Relaxed structures: Cu2MoCl6

Biaxial strain was applied to Cu2MoCl6 in the (0001) plane. Positive strain is tensile. Indices refer to the conventional cell of the ordered crystal (R-3). The atoms and the rest of the lattice relaxed, so that the only stress is the imposed one.

Cu2MoCl6 (R-3), spin-polarized, relaxed in rev-vdW-DF2 (VASP):
{"group": "R-3", "cell": {"a": 6.215, "c": 17.419}, "sites": [["Cl", "18f", 0.0116, 0.3642, 0.748], ["Cu", "6c", 0, 0, 0.2527], ["Mo", "3a", 0, 0, 0]]}

Cu2MoCl6 (R-3), -1.5% biaxial strain in the (0001) plane, spin-polarized, relaxed in r2SCAN+D3(BJ) (VASP):
{"group": "R-3", "cell": {"a": 6.11, "c": 17.512}, "sites": [["Cl", "18f", 0.0063, 0.643, 0.7486], ["Cu", "6c", 0, 0, 0.2516], ["Mo", "3a", 0, 0, 0]]}

Cu2MoCl6 (R-3), -1.5% biaxial strain in the (0001) plane, spin-polarized, relaxed in rev-vdW-DF2 (VASP):
{"group": "R-3", "cell": {"a": 6.122, "c": 17.556}, "sites": [["Cl", "18f", 0.0065, 0.6409, 0.7481], ["Cu", "6c", 0, 0, 0.2518], ["Mo", "3a", 0, 0, 0]]}

Cu2MoCl6 (R-3), -0.75% biaxial strain in the (0001) plane, spin-polarized, relaxed in r2SCAN+D3(BJ) (VASP):
{"group": "R-3", "cell": {"a": 6.156, "c": 17.441}, "sites": [["Cl", "18f", 0.0087, 0.3626, 0.7485], ["Cu", "6c", 0, 0, 0.2519], ["Mo", "3a", 0, 0, 0]]}

Cu2MoCl6 (R-3), -0.75% biaxial strain in the (0001) plane, spin-polarized, relaxed in rev-vdW-DF2 (VASP):
{"group": "R-3", "cell": {"a": 6.169, "c": 17.482}, "sites": [["Cl", "18f", 0.009, 0.3648, 0.7481], ["Cu", "6c", 0, 0, 0.2522], ["Mo", "3a", 0, 0, 0]]}

Cu2MoCl6 (R-3), +0.75% biaxial strain in the (0001) plane, spin-polarized, relaxed in r2SCAN+D3(BJ) (VASP):
{"group": "R-3", "cell": {"a": 6.249, "c": 17.325}, "sites": [["Cl", "18f", 0.0139, 0.6945, 0.0816], ["Cu", "6c", 0, 0, 0.2534], ["Mo", "3a", 0, 0, 0]]}

Cu2MoCl6 (R-3), +0.75% biaxial strain in the (0001) plane, spin-polarized, relaxed in rev-vdW-DF2 (VASP):
{"group": "R-3", "cell": {"a": 6.262, "c": 17.358}, "sites": [["Cl", "18f", 0.0144, 0.6509, 0.7479], ["Cu", "6c", 0, 0, 0.2533], ["Mo", "3a", 0, 0, 0]]}

Cu2MoCl6 (R-3), +1.5% biaxial strain in the (0001) plane, spin-polarized, relaxed in r2SCAN+D3(BJ) (VASP):
{"group": "R-3", "cell": {"a": 6.296, "c": 17.275}, "sites": [["Cl", "18f", 0.0103, 0.6938, 0.0815], ["Cu", "6c", 0, 0, 0.2543], ["Mo", "3a", 0, 0, 0]]}

Cu2MoCl6 (R-3), +1.5% biaxial strain in the (0001) plane, spin-polarized, relaxed in rev-vdW-DF2 (VASP):
{"group": "R-3", "cell": {"a": 6.309, "c": 17.307}, "sites": [["Cl", "18f", 0.0121, 0.316, 0.0811], ["Cu", "6c", 0, 0, 0.254], ["Mo", "3a", 0, 0, 0]]}

Cu2MoCl6 (R-3), +1.5% biaxial strain in the (0001) plane, other dimensions held, spin-polarized, relaxed in r2SCAN+D3(BJ) (VASP):
{"group": "R-3", "cell": {"a": 6.296, "c": 17.37}, "sites": [["Cl", "18f", 0.0101, 0.6939, 0.0812], ["Cu", "6c", 0, 0, 0.2545], ["Mo", "3a", 0, 0, 0]]}

Cu2MoCl6 (R-3), +1.5% biaxial strain in the (0001) plane, other dimensions held, spin-polarized, relaxed in rev-vdW-DF2 (VASP):
{"group": "R-3", "cell": {"a": 6.309, "c": 17.417}, "sites": [["Cl", "18f", 0.0118, 0.3156, 0.0808], ["Cu", "6c", 0, 0, 0.2543], ["Mo", "3a", 0, 0, 0]]}
